Relaxed structures from a DFT study of SiMe3Cl adsorbed on β-Si3N4(0001) with 6.0 OH and 6.0 NH per nm²

They can include metastable forms and reference structures, such as a clean host or a free molecule. Learned potentials proposed many of the starting structures, and made any amorphous part.

A slab (C3ClH45N60O9Si46), relaxed in r2SCAN+rVV10 with the first 60 atoms held:
164
Lattice="13.1581 0 0 -6.5791 11.3953 0 0 0 29" pbc="T T F"
H 10.907 0.976 5
H 6.859 1.361 5
H 1.971 1.461 5
H 4.328 4.775 5
H 0.28 5.159 5
H 8.55 5.26 5
H -2.251 8.573 5
H 6.859 8.957 5
H 1.971 9.058 5
H 4.546 1.866 5.36
H -0.657 2.727 5.36
H 9.268 3.005 5.359
H -2.033 5.664 5.36
H 5.922 6.525 5.36
H 2.689 6.803 5.359
H 4.546 9.463 5.36
H -0.657 10.323 5.36
H -3.89 10.602 5.359
N 8.772 0 6.197
Si 10.487 0.212 6.197
Si 7.731 1.379 6.197
Si 1.52 2.207 6.197
N -0.203 2.392 6.197
N 4.609 2.426 6.197
N 8.752 2.779 6.197
N 2.193 3.798 6.197
Si 3.908 4.011 6.197
Si 1.152 5.177 6.197
Si 8.099 6.006 6.197
N -1.97 6.225 6.197
N 6.376 6.191 6.197
N 2.173 6.577 6.197
N -4.386 7.597 6.197
Si -2.672 7.809 6.197
Si 7.731 8.975 6.197
Si 1.52 9.804 6.197
N -0.203 9.989 6.197
N 4.609 10.023 6.197
N -4.406 10.375 6.197
N 4.386 0 7.649
N 10.985 1.02 7.649
N 1.97 1.372 7.649
N 6.782 1.406 7.649
Si 5.059 1.591 7.649
Si -1.152 2.42 7.649
Si 9.251 3.586 7.649
N -2.193 3.799 7.649
N 4.406 4.818 7.649
N 0.203 5.205 7.649
N 8.549 5.171 7.649
Si -1.52 5.389 7.649
Si 5.427 6.218 7.649
Si 2.672 7.384 7.649
N 4.386 7.597 7.649
N -2.173 8.617 7.649
N 1.97 8.969 7.649
N 6.782 9.003 7.649
Si 5.059 9.188 7.649
Si -1.152 10.017 7.649
Si -3.908 11.183 7.649
Si 10.494 0.197 9.096
Si 7.742 1.386 9.097
Si 1.503 2.208 9.098
N -0.222 2.399 9.1
N 4.618 2.413 9.101
N 8.764 2.791 9.103
N 2.189 3.797 9.117
Si 3.91 3.998 9.095
Si 1.159 5.188 9.098
Si 8.084 6.008 9.099
N -1.969 6.207 9.1
N 6.358 6.194 9.1
N 2.184 6.588 9.098
N -4.386 7.598 9.121
Si -2.666 7.797 9.098
Si 7.741 8.99 9.099
Si 1.505 9.806 9.096
N -0.22 9.995 9.1
N 4.615 10.004 9.101
N -4.389 10.389 9.102
N 2.196 11.393 9.112
N 10.999 0.994 10.546
N 6.805 1.41 10.549
N 4.392 4.811 10.539
N 0.213 5.227 10.547
N -2.162 8.596 10.549
N 1.943 8.969 10.544
N 1.941 1.375 10.55
Si 5.087 1.6 10.57
Si -1.165 2.406 10.563
Si 9.236 3.603 10.57
N 8.525 5.177 10.55
Si -1.507 5.385 10.563
Si 5.413 6.202 10.565
Si 2.666 7.4 10.56
N 6.802 9.027 10.551
Si 5.082 9.182 10.564
Si -1.163 10.008 10.564
Si -3.908 11.205 10.567
N 4.391 0.009 10.67
N 10.958 3.796 10.67
N 4.386 7.597 10.665
N 4.593 2.491 11.947
Si 10.476 0.218 12.009
Si 7.732 1.347 12.014
Si 1.541 2.218 12.016
N -0.167 2.418 11.969
N 8.739 2.737 11.985
Si 3.881 4.034 12.004
Si 1.143 5.161 12.014
Si 8.114 6.019 12.016
N -2.012 6.244 11.97
N 6.416 6.205 11.96
N 2.169 6.537 11.969
Si -2.688 7.822 12.016
Si 7.731 8.957 12.02
Si 1.541 9.811 12.009
N -0.164 10.013 11.97
N 4.578 10.039 11.973
N -4.398 10.333 11.972
N 2.182 3.803 12.139
N -4.384 7.6 12.146
N 2.204 11.386 12.113
H 9.516 2.639 12.64
H -0.47 3.135 12.629
H -2.485 5.626 12.63
H 2.941 6.44 12.629
H 4.106 9.42 12.632
H -3.627 10.24 12.634
H -0.475 10.716 12.64
H 4.371 1.89 12.732
H 6.072 6.851 12.668
H 1.862 0.437 13.237
H 11.839 1.409 13.234
H -0.566 5.758 13.243
H 1.876 8.035 13.236
H -1.308 8.998 13.238
H 6.024 9.56 13.241
O 10.924 1.092 13.314
O 6.772 1.215 13.324
O 2.038 1.388 13.331
H 8.446 4.251 13.261
O 4.264 4.923 13.322
O 0.165 5.123 13.322
O 8.647 5.198 13.324
O -2.225 8.689 13.321
O 6.756 8.928 13.327
O 2.064 8.985 13.317
H 5.208 5.056 13.462
H 6.479 2.011 13.79
H 4.241 0.757 14.672
H 2.829 3.433 15.085
Cl 6.228 3.472 15.485
C 4.575 0.736 15.71
H 5.545 0.237 15.755
C 3.09 3.407 16.144
H 3.852 0.133 16.267
Si 4.641 2.443 16.443
H 3.187 4.435 16.496
H 2.26 2.938 16.68
C 5.118 2.397 18.237
H 6.061 1.867 18.382
H 5.228 3.404 18.641
H 4.347 1.882 18.817

A slab (C3ClH45N60O9Si46), relaxed in r2SCAN+rVV10 with the first 60 atoms held:
164
Lattice="13.1581 0 0 -6.5791 11.3953 0 0 0 29" pbc="T T F"
H 10.907 0.976 5
H 6.859 1.361 5
H 1.971 1.461 5
H 4.328 4.775 5
H 0.28 5.159 5
H 8.55 5.26 5
H -2.251 8.573 5
H 6.859 8.957 5
H 1.971 9.058 5
H 4.546 1.866 5.36
H -0.657 2.727 5.36
H 9.268 3.005 5.359
H -2.033 5.664 5.36
H 5.922 6.525 5.36
H 2.689 6.803 5.359
H 4.546 9.463 5.36
H -0.657 10.323 5.36
H -3.89 10.602 5.359
N 8.772 0 6.197
Si 10.487 0.212 6.197
Si 7.731 1.379 6.197
Si 1.52 2.207 6.197
N -0.203 2.392 6.197
N 4.609 2.426 6.197
N 8.752 2.779 6.197
N 2.193 3.798 6.197
Si 3.908 4.011 6.197
Si 1.152 5.177 6.197
Si 8.099 6.006 6.197
N -1.97 6.225 6.197
N 6.376 6.191 6.197
N 2.173 6.577 6.197
N -4.386 7.597 6.197
Si -2.672 7.809 6.197
Si 7.731 8.975 6.197
Si 1.52 9.804 6.197
N -0.203 9.989 6.197
N 4.609 10.023 6.197
N -4.406 10.375 6.197
N 4.386 0 7.649
N 10.985 1.02 7.649
N 1.97 1.372 7.649
N 6.782 1.406 7.649
Si 5.059 1.591 7.649
Si -1.152 2.42 7.649
Si 9.251 3.586 7.649
N -2.193 3.799 7.649
N 4.406 4.818 7.649
N 0.203 5.205 7.649
N 8.549 5.171 7.649
Si -1.52 5.389 7.649
Si 5.427 6.218 7.649
Si 2.672 7.384 7.649
N 4.386 7.597 7.649
N -2.173 8.617 7.649
N 1.97 8.969 7.649
N 6.782 9.003 7.649
Si 5.059 9.188 7.649
Si -1.152 10.017 7.649
Si -3.908 11.183 7.649
N 8.772 0.001 9.119
Si 10.492 0.2 9.099
Si 7.74 1.392 9.099
Si 1.503 2.209 9.099
N -0.223 2.397 9.102
N 4.614 2.408 9.1
N 8.765 2.793 9.102
N 2.192 3.798 9.119
Si 3.913 3.995 9.098
Si 1.16 5.189 9.098
Si 8.085 6.008 9.098
N -1.965 6.206 9.102
N 6.359 6.195 9.098
N 2.186 6.589 9.098
N -4.386 7.597 9.119
Si -2.665 7.794 9.097
Si 7.741 8.988 9.097
Si 1.504 9.807 9.098
N -0.222 9.995 9.1
N 4.613 10.006 9.098
N -4.392 10.389 9.1
N 4.419 4.791 10.547
N -2.162 8.589 10.549
N 1.939 8.971 10.548
N 6.799 9.027 10.547
N 10.995 0.992 10.552
N 1.941 1.378 10.551
N 6.801 1.428 10.551
Si 5.081 1.587 10.564
Si -1.165 2.404 10.569
Si 9.244 3.605 10.569
N 0.221 5.228 10.551
N 8.52 5.176 10.553
Si -1.5 5.385 10.568
Si 5.412 6.204 10.558
Si 2.665 7.404 10.559
Si 5.078 9.182 10.558
Si -1.166 10.002 10.563
Si -3.915 11.205 10.563
N 4.386 0 10.663
N -2.193 3.799 10.663
N 4.385 7.596 10.652
Si 10.47 0.213 12.016
Si 7.735 1.361 12.02
Si 1.534 2.221 12.019
N -0.168 2.42 11.973
N 4.571 2.443 11.971
N 8.757 2.737 11.975
Si 3.894 4.019 12.015
Si 1.159 5.16 12.014
Si 8.107 6.022 12.013
N -2.012 6.241 11.975
N 6.405 6.225 11.964
N 2.187 6.533 11.964
Si -2.692 7.816 12.013
Si 7.729 8.961 12.014
Si 1.533 9.812 12.016
N -0.171 10.015 11.972
N 4.563 10.031 11.964
N -4.403 10.335 11.97
N 2.198 3.799 12.14
N -4.389 7.602 12.14
N 2.191 11.392 12.14
H 4.102 1.823 12.632
H 2.958 6.441 12.626
H 6.1 6.94 12.625
H 4.098 9.41 12.626
H -3.633 10.242 12.632
H -0.47 10.737 12.628
H 9.509 2.676 12.662
H -0.491 3.102 12.661
H -2.449 5.616 12.654
H 6.025 1.956 13.249
H 5.269 5.204 13.237
H 1.867 8.029 13.238
H -1.319 9.009 13.228
H 6.018 9.557 13.244
H 1.869 0.444 13.252
O 10.922 1.048 13.335
O 6.751 1.314 13.321
O 2.064 1.392 13.322
H 11.835 1.368 13.305
H 8.465 4.274 13.329
O 4.354 4.889 13.318
O 0.208 5.126 13.333
O 8.613 5.23 13.342
H -0.542 5.738 13.287
O -2.234 8.691 13.315
O 6.749 8.922 13.32
O 2.054 8.978 13.319
Cl 10.882 3.645 15.03
H -1.683 7.029 15.105
H 8.665 6.031 15.818
H -0.251 6.196 15.751
C -1.264 6.529 15.982
Si -2.327 5.111 16.535
C 9.059 5.615 16.746
H -1.202 7.276 16.778
H 8.436 4.764 17.028
H 8.972 6.373 17.528
H -0.612 3.964 17.89
C -1.639 4.292 18.054
H 10.925 3.42 18.333
H -1.642 4.989 18.896

A slab (C3ClH45N60O9Si46), relaxed in r2SCAN+rVV10 with the first 60 atoms held:
164
Lattice="13.1581 0 0 -6.5791 11.3953 0 0 0 29" pbc="T T F"
H 10.907 0.976 5
H 6.859 1.361 5
H 1.971 1.461 5
H 4.328 4.775 5
H 0.28 5.159 5
H 8.55 5.26 5
H -2.251 8.573 5
H 6.859 8.957 5
H 1.971 9.058 5
H 4.546 1.866 5.36
H -0.657 2.727 5.36
H 9.268 3.005 5.359
H -2.033 5.664 5.36
H 5.922 6.525 5.36
H 2.689 6.803 5.359
H 4.546 9.463 5.36
H -0.657 10.323 5.36
H -3.89 10.602 5.359
N 8.772 0 6.197
Si 10.487 0.212 6.197
Si 7.731 1.379 6.197
Si 1.52 2.207 6.197
N -0.203 2.392 6.197
N 4.609 2.426 6.197
N 8.752 2.779 6.197
N 2.193 3.798 6.197
Si 3.908 4.011 6.197
Si 1.152 5.177 6.197
Si 8.099 6.006 6.197
N -1.97 6.225 6.197
N 6.376 6.191 6.197
N 2.173 6.577 6.197
N -4.386 7.597 6.197
Si -2.672 7.809 6.197
Si 7.731 8.975 6.197
Si 1.52 9.804 6.197
N -0.203 9.989 6.197
N 4.609 10.023 6.197
N -4.406 10.375 6.197
N 4.386 0 7.649
N 10.985 1.02 7.649
N 1.97 1.372 7.649
N 6.782 1.406 7.649
Si 5.059 1.591 7.649
Si -1.152 2.42 7.649
Si 9.251 3.586 7.649
N -2.193 3.799 7.649
N 4.406 4.818 7.649
N 0.203 5.205 7.649
N 8.549 5.171 7.649
Si -1.52 5.389 7.649
Si 5.427 6.218 7.649
Si 2.672 7.384 7.649
N 4.386 7.597 7.649
N -2.173 8.617 7.649
N 1.97 8.969 7.649
N 6.782 9.003 7.649
Si 5.059 9.188 7.649
Si -1.152 10.017 7.649
Si -3.908 11.183 7.649
N 8.772 0.004 9.118
Si 10.492 0.201 9.098
Si 7.74 1.392 9.098
Si 1.506 2.209 9.099
N -0.22 2.4 9.1
N 4.612 2.405 9.102
N 8.768 2.791 9.1
N 2.193 3.798 9.121
Si 3.914 3.994 9.099
Si 1.161 5.189 9.099
Si 8.081 6.007 9.096
N -1.965 6.209 9.103
N 6.356 6.194 9.101
N 2.185 6.59 9.1
N 8.768 7.595 9.112
Si -2.671 7.796 9.097
Si 7.739 8.987 9.096
Si 1.508 9.809 9.095
N -0.22 9.988 9.101
N 4.614 10.008 9.098
N -4.392 10.387 9.1
N 10.999 1 10.547
N 1.946 1.373 10.549
N 8.52 5.171 10.546
N -2.182 8.595 10.549
N 1.97 8.985 10.539
N 6.796 9.027 10.544
N 6.799 1.43 10.55
Si 5.079 1.58 10.567
Si -1.162 2.412 10.563
Si 9.245 3.604 10.563
N 4.417 4.79 10.551
N 0.221 5.223 10.551
Si -1.498 5.394 10.57
Si 5.411 6.202 10.564
Si 2.664 7.405 10.565
Si 5.076 9.185 10.561
Si -1.158 9.989 10.57
Si -3.909 11.197 10.564
N -2.192 3.806 10.67
N 4.386 7.597 10.665
N -2.188 11.387 10.67
N -0.139 9.97 11.946
Si 10.478 0.228 12.014
Si 7.73 1.355 12.016
Si 1.539 2.215 12.016
N -0.165 2.419 11.97
N 4.569 2.441 11.972
N 8.758 2.733 11.968
Si 3.892 4.02 12.019
Si 1.156 5.157 12.016
Si 8.109 6.012 12.009
N 6.405 6.209 11.973
N -1.999 6.257 11.986
N 2.167 6.534 11.961
Si -2.699 7.825 12.014
Si 7.726 8.953 12.009
Si 1.553 9.816 12.004
N 4.577 10.047 11.969
N -4.405 10.329 11.97
N 8.782 0.006 12.14
N 2.195 3.795 12.146
N 8.759 7.591 12.112
H 4.103 1.819 12.634
H 9.529 2.638 12.628
H -0.465 3.138 12.63
H -2.474 5.633 12.64
H 6.105 6.928 12.631
H 4.106 9.427 12.628
H -3.641 10.247 12.64
H 2.901 6.505 12.665
H -0.548 10.462 12.733
H 1.868 0.432 13.238
H 11.849 1.409 13.243
H 6.027 1.969 13.235
H 8.459 4.236 13.234
H 5.267 5.198 13.24
H 6.021 9.552 13.236
O 10.934 1.093 13.322
O 6.762 1.34 13.331
O 2.058 1.381 13.321
O 4.354 4.879 13.327
O 0.178 5.107 13.324
O 8.642 5.187 13.314
H -0.543 5.754 13.26
O -2.333 8.723 13.324
O 6.749 8.914 13.317
O 2.131 9.038 13.321
H 1.783 8.147 13.448
H -1.502 8.575 13.796
H -1.464 11.162 14.652
H 1.568 11.03 15.079
Cl -0.112 8.085 15.497
H -2.57 10.299 15.736
C -1.653 10.889 15.691
C 1.403 10.838 16.139
H 4.763 0.424 16.242
Si -0.211 9.983 16.437
H 2.24 10.245 16.511
H 7.986 0.405 16.658
C -0.499 9.612 18.233
H -1.432 9.065 18.379
H 0.314 9.014 18.647
H -0.559 10.542 18.804

A slab (C3ClH45N60O9Si46), relaxed in r2SCAN+rVV10 with the first 60 atoms held:
164
Lattice="13.1581 0 0 -6.5791 11.3953 0 0 0 29" pbc="T T F"
H 10.907 0.976 5
H 6.859 1.361 5
H 1.971 1.461 5
H 4.328 4.775 5
H 0.28 5.159 5
H 8.55 5.26 5
H -2.251 8.573 5
H 6.859 8.957 5
H 1.971 9.058 5
H 4.546 1.866 5.36
H -0.657 2.727 5.36
H 9.268 3.005 5.359
H -2.033 5.664 5.36
H 5.922 6.525 5.36
H 2.689 6.803 5.359
H 4.546 9.463 5.36
H -0.657 10.323 5.36
H -3.89 10.602 5.359
N 8.772 0 6.197
Si 10.487 0.212 6.197
Si 7.731 1.379 6.197
Si 1.52 2.207 6.197
N -0.203 2.392 6.197
N 4.609 2.426 6.197
N 8.752 2.779 6.197
N 2.193 3.798 6.197
Si 3.908 4.011 6.197
Si 1.152 5.177 6.197
Si 8.099 6.006 6.197
N -1.97 6.225 6.197
N 6.376 6.191 6.197
N 2.173 6.577 6.197
N -4.386 7.597 6.197
Si -2.672 7.809 6.197
Si 7.731 8.975 6.197
Si 1.52 9.804 6.197
N -0.203 9.989 6.197
N 4.609 10.023 6.197
N -4.406 10.375 6.197
N 4.386 0 7.649
N 10.985 1.02 7.649
N 1.97 1.372 7.649
N 6.782 1.406 7.649
Si 5.059 1.591 7.649
Si -1.152 2.42 7.649
Si 9.251 3.586 7.649
N -2.193 3.799 7.649
N 4.406 4.818 7.649
N 0.203 5.205 7.649
N 8.549 5.171 7.649
Si -1.52 5.389 7.649
Si 5.427 6.218 7.649
Si 2.672 7.384 7.649
N 4.386 7.597 7.649
N -2.173 8.617 7.649
N 1.97 8.969 7.649
N 6.782 9.003 7.649
Si 5.059 9.188 7.649
Si -1.152 10.017 7.649
Si -3.908 11.183 7.649
N 8.773 0 9.119
Si 10.493 0.197 9.098
Si 7.741 1.391 9.097
Si 1.504 2.21 9.098
N -0.222 2.397 9.1
N 4.613 2.409 9.098
N 8.766 2.792 9.1
N 2.193 3.799 9.119
Si 3.913 3.998 9.099
Si 1.161 5.19 9.099
Si 8.082 6.008 9.099
N -1.965 6.206 9.1
N 6.357 6.195 9.102
N 2.187 6.591 9.102
N -4.386 7.597 9.118
Si -2.666 7.794 9.097
Si 7.739 8.987 9.098
Si 1.505 9.806 9.098
N -0.22 9.994 9.098
N 4.614 10.004 9.102
N -4.394 10.387 9.098
N 10.995 0.992 10.55
N 1.938 1.375 10.548
N 6.799 1.43 10.548
N -2.16 8.59 10.547
Si 5.078 1.586 10.559
Si -1.166 2.404 10.564
Si 9.243 3.607 10.563
N 4.416 4.79 10.552
N 0.222 5.226 10.551
N 8.521 5.176 10.55
Si -1.498 5.385 10.564
Si 5.414 6.203 10.569
Si 2.665 7.403 10.569
N 1.941 8.973 10.552
N 6.801 9.026 10.551
Si 5.08 9.183 10.569
Si -1.168 10.003 10.557
Si -3.914 11.203 10.559
N 4.385 0 10.652
N -2.193 3.799 10.663
N 4.386 7.597 10.663
Si 10.466 0.217 12.014
Si 7.729 1.363 12.015
Si 1.533 2.215 12.016
N -0.172 2.418 11.973
N 4.564 2.435 11.965
N 8.756 2.737 11.97
Si 3.89 4.012 12.016
Si 1.156 5.159 12.019
Si 8.114 6.019 12.018
N -2.007 6.241 11.971
N 6.412 6.218 11.973
N 2.179 6.534 11.974
Si -2.683 7.817 12.014
Si 7.74 8.957 12.013
Si 1.527 9.819 12.013
N -0.175 10.025 11.963
N 4.567 10.039 11.976
N -4.392 10.331 11.965
N 8.768 0.004 12.141
N 2.191 3.794 12.141
N -4.379 7.596 12.138
H 4.1 1.814 12.628
H 9.526 2.644 12.632
H -0.47 3.14 12.628
H -2.477 5.622 12.631
H -3.62 10.238 12.625
H -0.48 10.739 12.624
H 2.933 6.47 12.659
H 6.089 6.9 12.66
H 4.131 9.412 12.654
H 1.868 0.43 13.235
H 11.837 1.411 13.231
H 6.021 1.96 13.248
H -0.555 5.754 13.246
H -1.31 9.002 13.238
O 10.922 1.094 13.317
O 6.75 1.323 13.321
O 2.053 1.38 13.319
H 8.448 4.242 13.251
O 4.341 4.85 13.334
O 0.172 5.114 13.321
H 5.255 5.168 13.303
O 8.644 5.19 13.321
H 1.885 8.067 13.319
O -2.226 8.687 13.318
O 6.792 8.917 13.334
O 2.028 9.024 13.341
H 6.045 9.532 13.301
Cl 4.307 7.475 15.005
H 5.081 10.827 15.094
H 2.211 10.036 15.735
H 6.447 9.922 15.781
C 5.446 10.307 15.982
Si 4.287 8.951 16.5
C 2.542 9.558 16.658
H 5.517 11.05 16.782
H 1.855 8.74 16.883
H 2.475 10.288 17.469
H 5.895 7.716 17.907
C 4.884 8.102 18.041
H 4.235 7.266 18.306
H 4.896 8.802 18.88
